Relaxed structures from a DFT study of a regular Hf-O bond near the interface of amorphous HfO2 on amorphous SiO2

They can include metastable forms and reference structures, such as a clean host or a free molecule. Learned potentials proposed many of the starting structures, and made any amorphous part.

A reaction's end (H2Hf40O151Si35), relaxed in r2SCAN:
228
Lattice="11 0 0 0 11 0 0 0 24.3671" pbc="T T T"
O 7.029 3.682 0.096
Si 7.99 2.363 0.204
Hf 8.051 7.345 0.178
Hf 3.33 10.76 0.208
O 1.232 3.246 0.571
O 0.821 8.724 0.606
O 7.012 1.244 0.924
Hf 4.346 7.601 0.898
O 9.312 2.783 1.091
Hf 10.609 4.59 1.155
O 1.656 0.265 1.26
O 6.261 8.014 1.251
O 9.039 8.692 1.437
Hf 10.831 10.411 1.42
O 8.74 5.788 1.467
Hf 7.26 10.069 1.492
O 3.986 0.889 1.865
O 3.462 9.276 1.859
O 8.998 0.132 1.995
Hf 2.233 2.087 2.086
O 0.666 5.842 2.289
O 4.154 3.367 2.517
O 3.45 6.7 2.46
Hf 5.652 1.944 2.69
O 0.154 1.322 2.908
O 5.833 10.789 2.922
O 7.38 2.991 2.967
O 0.207 9.131 3.03
Hf 9.244 1.858 3.129
O 9.824 4.103 3.237
Hf 7.914 4.946 3.184
Hf 1.625 7.611 3.209
O 7.555 9.156 3.336
O 1.488 3.415 3.418
Hf 9.342 8.291 3.455
Hf 3.72 10.439 3.491
O 5.995 5.5 3.583
Hf 4.03 5.087 3.657
O 2.543 0.989 3.933
Hf 0.407 4.957 4.341
O 8.342 6.654 4.304
O 8.198 0.583 4.401
O 10.924 7.077 4.415
O 2.772 8.733 4.437
O 5.386 1.671 4.629
O 2.211 5.96 4.58
Hf 6.66 10.127 4.857
Hf 1.127 1.936 5.033
O 10.022 2.3 5.17
O 4.666 10.181 5.218
O 3.902 3.865 5.293
O 7.643 4.406 5.406
O 6.149 8.182 5.418
O 9.305 9.068 5.371
O 4.517 6.268 5.552
Hf 6.586 6.238 5.651
O 0.3 0.146 5.81
O 1.31 3.848 5.829
O 10.198 5.263 6.031
Hf 9.214 0.295 6.131
Hf 4.13 8.356 6.106
Hf 4.466 2.191 6.333
Hf 9.871 7.271 6.255
Hf 9.07 3.593 6.534
O 2.443 1.621 6.637
Hf 2.806 5.138 6.573
O 7.308 10.609 6.711
O 8.058 6.764 7.041
O 0.5 8.039 7.122
O 8.385 1.815 7.16
O 3.215 7.003 7.44
O 2.757 9.685 7.366
Hf 0.806 10.072 7.397
O 4.869 0.54 7.503
O 5.946 2.868 7.569
O 3.473 3.687 7.931
O 5.1 8.744 7.854
O 9.801 10.36 7.894
O 0.045 3.011 8.024
O 1.303 5.514 7.988
O 5.872 5.75 8.096
Hf 6.752 0.955 8.215
O 8.871 4.244 8.429
Hf 1.875 2.266 8.5
Hf 1.732 7.407 8.773
O 0.919 0.484 8.884
Hf 4.011 10.339 8.936
Hf 7.81 5.992 8.952
O 9.82 6.536 9.14
Hf 5.224 3.97 9.236
Hf 10.849 4.66 9.169
Hf 4.958 7.387 9.299
O 3.376 1.285 9.482
O 0.468 8.912 9.538
O 8.287 0.924 9.595
O 6.032 10.408 9.579
O 3.228 8.479 9.669
O 6.971 7.581 9.806
O 3.84 5.809 9.902
Hf 10.106 10.876 9.863
O 6.001 2.159 10.046
O 7.005 4.518 10.148
O 1.44 3.581 10.257
O 1.098 6.274 10.457
Hf 8.232 2.772 10.585
O 9.063 9.244 10.608
Hf 10.393 7.645 10.8
O 9.888 4.047 10.926
O 10.114 1.57 10.958
O 4.06 3.652 10.988
Hf 7.068 9.376 10.954
Hf 4.276 1.673 11.34
O 5.157 8.337 11.286
O 3.879 10.593 11.259
Hf 2.684 5.105 11.367
O 0.294 10.509 11.769
Hf 0.311 2.829 11.863
O 8.973 6.671 11.872
H 0.599 9.639 12.102
Si 4.198 9.309 12.18
O 7.345 10.9 12.161
O 2.39 1.956 12.25
O 7.819 2.467 12.437
H 0.028 0.052 12.536
O 0.374 7.917 12.512
O 5.42 1.554 12.931
Si 6.991 1.202 13.046
O 3.486 5.932 12.967
O 7.259 8.242 12.964
O 2.946 8.674 12.995
O 0.998 4.377 13.059
Si 8.398 7.096 13.294
O 5.199 9.758 13.414
O 0.317 1.712 13.578
Si 1.899 1.447 13.737
O 2.214 10.905 13.965
Si 0.068 7.683 14.078
Si 6.163 8.688 14.135
O 7.72 5.916 14.161
O 9.467 7.87 14.249
O 9.642 4.206 14.282
Si 4.316 6.067 14.339
O 5.361 7.324 14.396
Si 2.384 9.371 14.361
Si 0.217 4.663 14.483
O 7.454 0.927 14.575
O 5.058 4.637 14.563
O 0.43 6.245 14.689
O 2.704 2.276 14.85
O 0.958 8.79 14.842
Si 8.382 4.802 15.142
O 7.035 9.392 15.304
O 3.409 9.242 15.596
O 7.199 3.844 15.732
O 3.451 6.312 15.709
O 0.664 3.934 15.848
Si 7.636 10.866 15.756
Si 5.577 3.937 15.934
O 4.902 2.484 16.215
Si 3.35 2.036 16.316
O 9.175 10.907 16.292
O 9.114 5.485 16.41
O 3.067 0.523 16.782
O 0.262 1.467 16.842
O 6.774 0.307 17.042
Si 3.334 9.966 17.043
Si 0.866 2.97 17.126
O 5.043 4.855 17.183
Si 4.183 6.246 17.164
O 2.472 2.923 17.356
O 5.302 7.393 17.411
Si 9.982 0.678 17.477
O 4.711 9.895 17.806
Si 8.918 5.748 17.984
O 2.317 9.136 17.986
O 7.607 6.597 18.205
Si 6.14 10.421 18.214
O 9.121 1.83 18.26
O 3.074 6.54 18.309
O 0.144 3.486 18.488
O 10.189 6.567 18.528
O 6.99 9.081 18.546
Si 6.419 7.563 18.574
O 10.383 10.611 18.633
O 8.694 4.365 18.778
Si 2.575 7.92 19.043
Si 9.668 3.127 19.082
O 5.976 0.324 19.519
O 1.203 7.619 19.772
Si 10.662 7.24 19.91
O 5.873 7.138 20.04
Si 9.885 10.216 20.132
O 3.626 8.399 20.196
O 9.851 8.606 20.247
O 8.411 10.79 20.439
Si 7.015 0.542 20.714
O 9.668 2.895 20.697
O 7.199 2.129 20.841
O 10.475 6.166 21.114
Si 4.706 7.565 21.081
O 10.89 10.889 21.21
Si 8.362 2.881 21.665
O 3.93 6.279 21.686
O 7.823 4.353 22.047
O 6.337 10.972 22.053
O 5.411 8.495 22.231
O 0.978 1.864 22.612
Si 0.415 0.326 22.668
O 5.205 4.232 22.668
Si 10.666 6.56 22.68
O 1.024 7.502 22.653
O 2.595 4.107 22.767
Si 3.872 5.145 22.863
Si 6.15 9.713 23.015
O 1.718 10.276 22.973
O 8.554 2.056 23.063
Si 6.683 4.637 23.178
O 9.419 7.422 23.168
Si 1.987 2.789 23.505
O 6.749 6.167 23.608
Si 1.59 8.674 23.577
O 10.792 5.303 23.702
O 3.193 8.612 23.841
O 7.519 9.319 23.787
O 10.44 0.026 23.891
O 3.13 1.774 24.049
O 3.916 5.925 24.269
O 5.281 10.232 24.302

A reaction's end (H2Hf40O151Si35), relaxed in r2SCAN:
228
Lattice="11 0 0 0 11 0 0 0 24.3671" pbc="T T T"
O 7.062 3.669 0.094
Si 8.03 2.348 0.181
Hf 8.094 7.342 0.156
Hf 3.359 10.75 0.179
O 1.279 3.231 0.551
O 0.83 8.711 0.553
O 7.049 1.22 0.883
Hf 4.382 7.601 0.885
O 9.357 2.771 1.062
Hf 10.656 4.587 1.121
O 1.681 0.248 1.234
O 6.301 8.017 1.256
O 8.793 5.728 1.358
O 9.071 8.66 1.446
Hf 10.864 10.378 1.382
Hf 7.303 10.055 1.485
O 4.001 0.877 1.839
O 3.492 9.264 1.835
O 9.047 0.126 1.971
Hf 2.245 2.07 2.079
O 0.673 5.849 2.292
O 3.466 6.695 2.439
O 4.173 3.344 2.484
Hf 5.677 1.925 2.635
O 0.212 1.329 2.893
O 7.418 2.942 2.909
O 5.861 10.785 2.881
Hf 7.929 4.896 3.046
O 0.255 9.11 3.012
Hf 9.303 1.849 3.108
O 9.847 4.099 3.205
Hf 1.663 7.588 3.223
O 1.528 3.425 3.409
O 6.003 5.48 3.446
O 7.634 9.214 3.357
Hf 9.396 8.294 3.486
Hf 3.736 10.428 3.471
Hf 4.042 5.062 3.614
O 2.586 0.995 3.927
O 8.327 6.638 4.121
Hf 0.419 4.953 4.339
O 8.277 0.587 4.403
O 2.812 8.73 4.422
O 10.949 7.069 4.469
O 5.465 1.665 4.594
O 2.244 5.952 4.565
Hf 6.683 10.198 4.833
Hf 1.177 1.951 5.038
O 10.076 2.321 5.15
O 4.687 10.213 5.191
O 3.944 3.87 5.266
O 7.634 4.402 5.289
O 6.184 8.245 5.347
Hf 6.653 6.308 5.427
O 9.373 9.008 5.427
O 4.598 6.274 5.52
O 0.371 0.144 5.813
O 1.349 3.865 5.825
O 10.197 5.247 6.022
Hf 9.295 0.275 6.133
Hf 4.178 8.38 6.101
Hf 4.528 2.198 6.285
Hf 9.937 7.252 6.363
Hf 9.02 3.601 6.456
O 2.513 1.655 6.617
Hf 2.851 5.156 6.561
O 7.376 10.59 6.696
O 8 6.694 6.965
O 8.46 1.794 7.146
O 0.597 8.011 7.157
O 2.862 9.769 7.267
O 3.216 7.033 7.395
Hf 0.904 10.032 7.383
O 4.947 0.563 7.457
O 6.04 2.856 7.521
O 5.153 8.726 7.847
O 3.543 3.711 7.913
O 9.888 10.344 7.888
O 0.083 2.97 8.03
O 1.344 5.484 7.984
Hf 6.832 0.925 8.183
O 8.884 4.262 8.342
O 5.765 5.74 8.312
Hf 1.919 2.282 8.482
O 1.039 0.447 8.874
Hf 7.78 5.98 8.916
Hf 1.827 7.335 8.882
Hf 4.055 10.406 8.897
O 9.794 6.571 9.004
Hf 10.842 4.65 9.111
Hf 5.306 3.88 9.18
Hf 4.956 7.437 9.333
O 3.47 1.363 9.466
O 6.07 10.407 9.536
O 8.345 0.872 9.581
O 3.246 8.635 9.613
O 0.512 8.854 9.558
O 6.995 7.588 9.809
O 3.488 6.119 9.936
Hf 10.19 10.85 9.85
O 6.074 2.13 10.05
O 7.09 4.455 10.116
O 1.458 3.569 10.243
O 0.945 6.187 10.464
Hf 8.262 2.722 10.58
O 9.097 9.262 10.605
Hf 10.364 7.606 10.753
O 10.167 1.542 10.945
O 4.111 3.769 10.902
O 9.89 4.028 10.872
Hf 7.104 9.403 10.926
Hf 4.298 1.751 11.348
O 5.17 8.397 11.285
O 3.947 10.684 11.271
Hf 2.631 5.117 11.386
O 0.385 10.494 11.741
Hf 0.316 2.848 11.835
O 8.944 6.657 11.843
H 0.64 9.598 12.053
Si 4.227 9.383 12.179
O 7.318 10.917 12.153
O 2.436 2.04 12.254
O 7.879 2.459 12.446
H 0.103 0.021 12.512
O 0.373 7.906 12.456
O 5.449 1.634 12.932
O 7.26 8.26 12.948
Si 7.007 1.222 13.05
O 1 4.411 13.031
O 3.48 5.941 12.975
O 2.951 8.736 12.951
Si 8.39 7.103 13.267
O 5.205 9.792 13.442
O 0.349 1.745 13.559
Si 1.93 1.501 13.73
Si 0.074 7.704 14.025
O 2.26 10.962 13.95
Si 6.174 8.706 14.131
O 7.718 5.932 14.153
O 9.473 7.878 14.204
O 9.657 4.237 14.257
Si 4.322 6.081 14.336
Si 2.385 9.418 14.324
O 5.364 7.343 14.386
Si 0.231 4.697 14.463
O 7.459 0.931 14.576
O 5.072 4.654 14.56
O 0.452 6.28 14.666
O 0.943 8.845 14.765
O 2.728 2.324 14.851
Si 8.396 4.821 15.125
O 7.059 9.396 15.302
O 3.384 9.254 15.575
O 7.219 3.858 15.72
O 3.462 6.322 15.709
O 0.683 3.964 15.825
Si 7.665 10.869 15.751
Si 5.597 3.953 15.927
O 4.925 2.498 16.216
Si 3.369 2.06 16.315
O 9.212 10.919 16.263
O 9.138 5.498 16.389
O 3.075 0.545 16.769
O 0.284 1.494 16.819
Si 3.347 9.985 17.018
O 6.83 0.315 17.054
Si 0.883 3 17.105
O 5.064 4.868 17.179
Si 4.197 6.255 17.162
O 2.487 2.95 17.35
O 5.311 7.406 17.409
Si 10.008 0.697 17.452
O 4.745 9.918 17.741
Si 8.941 5.765 17.962
O 2.352 9.156 17.985
O 9.143 1.849 18.233
O 7.63 6.618 18.17
Si 6.16 10.43 18.206
O 3.087 6.547 18.306
O 0.157 3.514 18.464
O 10.213 6.583 18.502
Si 6.436 7.566 18.564
O 6.995 9.087 18.557
O 10.408 10.629 18.608
O 8.707 4.384 18.759
Si 2.601 7.934 19.036
Si 9.683 3.146 19.058
O 5.976 0.327 19.514
O 1.222 7.647 19.757
Si 10.683 7.255 19.886
O 5.901 7.118 20.028
Si 9.904 10.228 20.103
O 3.661 8.398 20.187
O 9.863 8.618 20.219
O 8.43 10.809 20.403
Si 7.031 0.549 20.697
O 9.683 2.906 20.671
O 7.212 2.137 20.826
O 10.5 6.171 21.082
Si 4.739 7.557 21.07
O 10.91 10.893 21.185
Si 8.382 2.886 21.645
O 3.962 6.273 21.676
O 7.849 4.356 22.045
O 6.375 10.968 22.042
O 5.454 8.486 22.214
Si 0.443 0.323 22.642
O 1.002 1.861 22.591
Si 10.712 6.55 22.649
O 1.066 7.496 22.609
O 2.63 4.098 22.749
O 5.235 4.226 22.669
Si 3.902 5.14 22.855
O 1.747 10.27 22.938
O 8.584 2.053 23.036
Si 6.187 9.706 23
Si 6.711 4.634 23.181
O 9.463 7.404 23.151
Si 2.026 2.775 23.48
Si 1.622 8.667 23.538
O 6.767 6.163 23.615
O 10.865 5.293 23.666
O 3.223 8.604 23.818
O 7.558 9.312 23.773
O 10.467 0.018 23.864
O 3.169 1.747 23.997
O 3.94 5.923 24.259
O 5.31 10.213 24.284

A reaction's end (H2Hf40O151Si35), relaxed in HSE06:
228
Lattice="11 0 0 0 11 0 0 0 24.3671" pbc="T T T"
O 7.009 3.674 0.091
Si 7.977 2.366 0.204
Hf 8.04 7.345 0.17
Hf 3.33 10.763 0.209
O 1.213 3.249 0.564
O 0.806 8.745 0.583
O 7.011 1.248 0.932
Hf 4.337 7.602 0.889
O 9.297 2.793 1.085
Hf 10.598 4.601 1.147
O 6.249 8.021 1.234
O 1.664 0.261 1.27
O 9.017 8.689 1.433
Hf 10.835 10.418 1.409
O 8.737 5.791 1.47
Hf 7.258 10.069 1.49
O 3.479 9.286 1.847
O 3.987 0.896 1.866
O 9 0.13 1.984
Hf 2.232 2.09 2.076
O 0.664 5.838 2.29
O 4.156 3.375 2.524
O 3.446 6.702 2.455
Hf 5.647 1.948 2.692
O 0.148 1.317 2.899
O 5.831 10.795 2.921
O 7.378 2.992 2.968
O 0.203 9.117 3.008
Hf 9.242 1.856 3.117
O 9.823 4.102 3.226
Hf 7.916 4.941 3.189
Hf 1.623 7.603 3.216
O 7.551 9.165 3.334
O 1.48 3.406 3.413
Hf 9.337 8.298 3.449
Hf 3.717 10.444 3.484
O 6.001 5.508 3.584
Hf 4.037 5.096 3.661
O 2.539 0.994 3.923
Hf 0.41 4.952 4.327
O 8.341 6.663 4.299
O 8.204 0.584 4.395
O 10.923 7.077 4.405
O 2.772 8.737 4.424
O 5.375 1.669 4.628
O 2.213 5.958 4.576
Hf 6.656 10.137 4.852
Hf 1.127 1.936 5.026
O 10.021 2.304 5.163
O 4.662 10.176 5.206
O 3.91 3.875 5.298
O 7.651 4.418 5.395
O 6.148 8.194 5.422
O 9.313 9.065 5.364
O 4.522 6.277 5.543
Hf 6.594 6.255 5.636
O 0.296 0.157 5.812
O 1.313 3.849 5.818
O 10.203 5.263 6.01
Hf 9.211 0.307 6.13
Hf 4.129 8.361 6.104
Hf 9.873 7.269 6.24
Hf 4.464 2.194 6.333
Hf 9.075 3.602 6.525
O 2.443 1.626 6.634
Hf 2.805 5.136 6.57
O 7.311 10.627 6.7
O 8.067 6.755 7.036
O 0.494 8.042 7.115
O 8.388 1.828 7.158
O 3.224 6.997 7.436
O 2.747 9.671 7.374
Hf 0.797 10.075 7.393
O 4.868 0.545 7.505
O 5.943 2.865 7.568
O 3.475 3.683 7.929
O 5.094 8.747 7.851
O 9.804 10.371 7.888
O 0.066 3.023 8.037
O 1.307 5.524 7.984
O 5.879 5.749 8.107
Hf 6.752 0.96 8.218
O 8.895 4.26 8.416
Hf 1.882 2.264 8.501
Hf 1.736 7.418 8.758
O 0.917 0.486 8.876
Hf 7.819 5.989 8.948
Hf 4.015 10.334 8.934
Hf 5.233 3.967 9.235
Hf 10.864 4.669 9.177
O 9.825 6.535 9.154
Hf 4.965 7.385 9.292
O 3.374 1.275 9.491
O 0.471 8.917 9.528
O 8.293 0.93 9.591
O 6.035 10.407 9.571
O 3.236 8.472 9.666
O 6.971 7.578 9.798
O 3.868 5.801 9.908
Hf 10.108 10.882 9.86
O 6.001 2.157 10.041
O 7.023 4.504 10.133
O 1.45 3.593 10.271
O 1.114 6.285 10.45
Hf 8.248 2.769 10.585
O 9.065 9.242 10.589
Hf 10.401 7.654 10.798
O 10.131 1.582 10.938
O 9.897 4.045 10.926
Hf 7.072 9.371 10.944
O 4.067 3.646 10.983
Hf 4.282 1.669 11.342
O 5.163 8.341 11.281
O 3.889 10.588 11.26
Hf 2.704 5.11 11.357
O 0.252 10.504 11.786
Hf 0.319 2.833 11.87
O 8.983 6.677 11.866
H 0.548 9.641 12.135
Si 4.206 9.306 12.18
O 7.352 10.887 12.153
O 2.4 1.96 12.264
O 7.836 2.449 12.431
H 0.019 0.08 12.537
O 0.373 7.919 12.516
O 5.438 1.546 12.921
Si 7.005 1.188 13.036
O 3.493 5.919 12.975
O 7.266 8.233 12.953
O 2.956 8.672 12.998
O 0.979 4.356 13.093
Si 8.403 7.089 13.285
O 5.206 9.747 13.413
O 0.317 1.682 13.562
Si 1.897 1.435 13.739
O 2.217 10.896 13.958
O 7.724 5.903 14.137
Si 0.067 7.678 14.078
Si 6.175 8.679 14.124
O 9.467 7.86 14.245
O 9.636 4.2 14.331
Si 4.325 6.064 14.341
O 5.373 7.316 14.386
Si 2.384 9.366 14.359
Si 0.209 4.659 14.513
O 7.472 0.911 14.562
O 5.059 4.635 14.571
O 0.425 6.242 14.694
O 0.959 8.783 14.837
O 2.682 2.256 14.869
Si 8.368 4.815 15.153
O 7.054 9.38 15.285
O 3.394 9.245 15.603
O 7.192 3.852 15.741
O 3.476 6.319 15.716
Si 7.644 10.853 15.742
O 0.66 3.946 15.883
Si 5.572 3.933 15.94
O 4.894 2.482 16.21
Si 3.346 2.028 16.326
O 9.175 10.904 16.297
O 9.062 5.543 16.414
O 3.082 0.52 16.804
O 0.26 1.468 16.84
O 6.761 0.285 17.014
Si 3.332 9.961 17.05
Si 0.87 2.962 17.143
O 5.035 4.838 17.191
Si 4.207 6.244 17.168
O 2.473 2.912 17.368
O 5.356 7.359 17.408
Si 9.986 0.675 17.476
O 4.713 9.861 17.801
Si 8.928 5.752 17.998
O 2.315 9.143 17.999
Si 6.138 10.408 18.195
O 9.128 1.821 18.263
O 3.107 6.562 18.31
O 7.642 6.6 18.317
O 0.16 3.456 18.516
O 10.216 6.549 18.525
O 6.994 9.08 18.544
Si 6.433 7.562 18.598
O 10.396 10.612 18.628
O 8.715 4.348 18.75
Si 2.583 7.925 19.049
Si 9.674 3.113 19.087
O 5.985 0.326 19.488
O 1.216 7.596 19.768
Si 10.675 7.235 19.904
O 5.857 7.16 20.053
Si 9.896 10.215 20.122
O 3.613 8.408 20.215
O 9.874 8.607 20.229
O 8.418 10.781 20.421
Si 7.019 0.524 20.69
O 9.649 2.893 20.7
O 7.191 2.107 20.841
O 10.475 6.174 21.115
Si 4.689 7.568 21.092
O 10.89 10.891 21.206
Si 8.343 2.87 21.664
O 3.919 6.274 21.68
O 7.798 4.338 22.041
O 6.332 10.933 22.011
O 5.393 8.476 22.256
O 0.991 1.869 22.595
O 1.01 7.524 22.644
Si 0.424 0.335 22.656
O 5.19 4.232 22.666
Si 10.658 6.576 22.676
O 2.588 4.108 22.769
Si 3.862 5.146 22.859
Si 6.142 9.706 23.007
O 1.724 10.287 22.961
O 8.535 2.055 23.065
Si 6.667 4.629 23.176
O 9.404 7.425 23.159
Si 1.978 2.796 23.506
O 6.747 6.151 23.613
Si 1.581 8.691 23.564
O 10.79 5.329 23.704
O 3.179 8.621 23.845
O 7.507 9.318 23.784
O 10.457 0.046 23.883
O 3.111 1.789 24.078
O 3.907 5.931 24.258
O 5.276 10.255 24.276

A reaction's end (H2Hf40O151Si35), relaxed in HSE06:
228
Lattice="11 0 0 0 11 0 0 0 24.3671" pbc="T T T"
O 7.024 3.68 0.082
Si 7.982 2.366 0.2
Hf 8.038 7.335 0.152
Hf 3.345 10.771 0.222
O 1.225 3.261 0.549
O 0.851 8.772 0.621
O 7.017 1.257 0.936
Hf 4.339 7.604 0.866
O 9.301 2.788 1.083
Hf 10.598 4.591 1.142
O 6.249 8.004 1.186
O 1.696 0.302 1.282
O 9.025 8.705 1.378
Hf 10.863 10.468 1.446
O 8.729 5.81 1.493
Hf 7.264 10.081 1.459
O 3.51 9.305 1.849
O 4.042 0.897 1.86
O 8.997 0.131 1.99
Hf 2.311 2.138 2.051
O 0.644 5.862 2.265
O 3.448 6.704 2.429
O 4.159 3.378 2.508
Hf 5.664 1.959 2.737
O 0.135 1.285 2.932
O 7.39 2.986 3.008
O 0.191 9.138 3.001
O 5.877 10.818 2.967
Hf 9.227 1.848 3.133
O 9.827 4.084 3.222
Hf 7.932 4.956 3.241
Hf 1.623 7.638 3.181
O 7.507 9.091 3.252
O 1.472 3.417 3.357
Hf 9.318 8.265 3.367
Hf 3.774 10.455 3.494
O 6.007 5.449 3.649
Hf 4.031 5.117 3.652
O 2.582 1.012 3.908
Hf 0.39 4.979 4.293
O 8.37 6.656 4.29
O 8.219 0.551 4.402
O 10.936 7.128 4.371
O 2.825 8.731 4.395
O 2.183 5.979 4.54
O 5.311 1.716 4.665
Hf 6.737 10.042 4.847
Hf 1.107 1.906 4.962
O 10.034 2.271 5.18
O 9.192 9.103 5.249
O 4.737 10.143 5.214
O 3.85 3.883 5.277
O 7.736 4.425 5.483
O 4.458 6.294 5.479
O 6.187 8.136 5.48
O 0.331 0.06 5.695
Hf 6.569 6.185 5.74
O 1.264 3.834 5.753
O 10.22 5.35 5.988
Hf 9.271 0.282 6.107
Hf 4.148 8.333 6.076
Hf 9.897 7.383 6.184
Hf 4.364 2.229 6.344
Hf 2.727 5.171 6.522
Hf 9.236 3.631 6.603
O 2.373 1.571 6.672
O 7.281 10.681 6.708
O 8.153 6.811 7.028
O 8.4 1.851 7.101
O 0.512 8.138 7.088
O 2.798 9.489 7.277
Hf 0.903 10.211 7.409
O 3.334 6.929 7.521
O 4.816 0.575 7.604
O 5.831 2.866 7.644
O 9.747 10.076 7.73
O 3.343 3.738 7.817
O 5.901 5.875 7.833
O 1.22 5.654 7.941
O 5.14 8.744 7.905
O 0.097 3.318 7.985
Hf 6.772 1.048 8.109
O 0.175 0.92 8.289
Hf 1.777 2.234 8.546
O 8.81 4.253 8.512
Hf 1.734 7.487 8.673
Hf 7.75 5.986 8.831
Hf 4.099 10.199 8.881
O 2.198 0.08 9.106
Hf 4.893 7.234 9.232
Hf 10.874 4.768 9.288
Hf 4.845 3.775 9.359
O 9.709 6.534 9.388
O 0.524 9.029 9.541
O 8.333 1.285 9.572
O 3.55 2.111 9.637
O 6.268 10.438 9.605
Hf 9.867 10.999 9.582
O 3.269 8.401 9.693
O 6.887 7.524 9.766
O 3.829 5.634 9.923
H 1.764 10.893 9.95
O 6.71 4.627 10.075
O 5.964 2.167 10.226
O 1.367 3.636 10.341
H 6.306 0.047 10.365
O 1.097 6.364 10.41
Hf 7.893 3.026 10.552
O 9.12 9.371 10.562
Hf 10.471 7.809 10.804
O 10.972 0.927 10.925
O 9.801 3.77 10.909
Hf 7.259 8.922 11.21
O 4.019 10.686 11.152
O 5.178 8.366 11.344
O 4.027 3.786 11.501
Hf 2.571 5.141 11.542
Hf 4.166 1.787 11.59
Hf 0.204 2.628 11.841
O 8.698 7.189 11.864
O 7.213 10.766 12.016
Si 4.235 9.415 12.157
O 2.268 1.746 12.376
O 7.949 2.284 12.357
O 0.307 7.733 12.571
O 2.872 8.929 12.893
Si 7.049 1.072 12.967
O 5.51 1.554 12.995
O 0.997 4.319 12.979
O 3.312 6.096 13.117
O 7.18 8.334 13.261
Si 8.36 7.207 13.442
O 5.13 9.827 13.484
O 0.182 1.968 13.744
Si 1.675 1.399 13.87
O 7.741 5.889 14.104
Si 0.075 7.523 14.137
O 1.635 10.839 14.135
O 9.577 4.121 14.269
Si 5.991 8.77 14.33
Si 2.259 9.392 14.332
Si 0.181 4.481 14.424
O 9.493 7.845 14.384
O 7.565 0.747 14.472
Si 4.193 6.122 14.453
O 5.242 7.375 14.517
O 4.958 4.695 14.604
O 0.341 6.057 14.689
O 2.681 2.108 14.898
O 1.067 8.496 14.918
Si 8.357 4.771 15.126
O 3.374 9.409 15.502
O 6.889 9.419 15.499
O 7.137 3.843 15.671
O 0.63 3.825 15.822
Si 7.651 10.862 15.794
Si 5.526 3.946 15.931
O 3.39 6.319 15.857
O 4.864 2.49 16.203
O 9.187 10.863 16.328
Si 3.329 2.011 16.373
O 9.048 5.469 16.402
O 0.282 1.417 16.891
O 3.063 0.544 16.961
Si 3.354 9.973 17.017
O 6.831 0.409 17.07
Si 0.852 2.936 17.142
O 5.048 4.826 17.224
Si 4.183 6.207 17.272
O 2.457 2.951 17.363
Si 9.991 0.644 17.509
O 5.301 7.356 17.485
O 4.795 9.874 17.64
O 2.406 9.066 17.949
Si 8.914 5.738 17.983
O 7.632 6.615 18.248
Si 6.163 10.442 18.169
O 9.129 1.81 18.262
O 3.105 6.479 18.444
O 0.13 3.474 18.489
O 10.2 6.538 18.522
O 7.01 9.103 18.518
Si 6.446 7.586 18.604
O 10.385 10.589 18.668
O 8.686 4.347 18.759
Si 9.656 3.112 19.08
Si 2.599 7.904 19.072
O 5.937 0.295 19.498
O 1.19 7.671 19.749
Si 10.665 7.237 19.897
O 5.916 7.198 20.081
O 3.634 8.411 20.222
O 9.829 8.583 20.245
Si 9.863 10.193 20.154
O 8.381 10.763 20.429
Si 6.983 0.515 20.69
O 9.643 2.879 20.69
O 7.18 2.096 20.823
O 10.515 6.168 21.107
Si 4.715 7.572 21.099
O 10.851 10.871 21.241
Si 8.335 2.854 21.653
O 3.947 6.266 21.659
O 7.795 4.323 22.02
O 6.294 10.946 22.019
O 5.388 8.478 22.278
O 1.005 1.864 22.586
Si 0.421 0.338 22.672
O 2.593 4.108 22.744
O 5.193 4.215 22.661
Si 10.664 6.574 22.673
O 1.01 7.531 22.671
Si 3.872 5.14 22.842
Si 6.141 9.712 23.012
O 1.723 10.293 22.967
O 8.528 2.045 23.056
O 9.399 7.417 23.132
Si 6.673 4.62 23.161
Si 1.986 2.801 23.494
O 6.753 6.147 23.577
Si 1.587 8.705 23.58
O 10.779 5.323 23.7
O 3.19 8.638 23.839
O 7.518 9.327 23.761
O 10.47 0.07 23.913
O 3.127 1.812 24.09
O 3.908 5.932 24.236
O 5.298 10.259 24.298
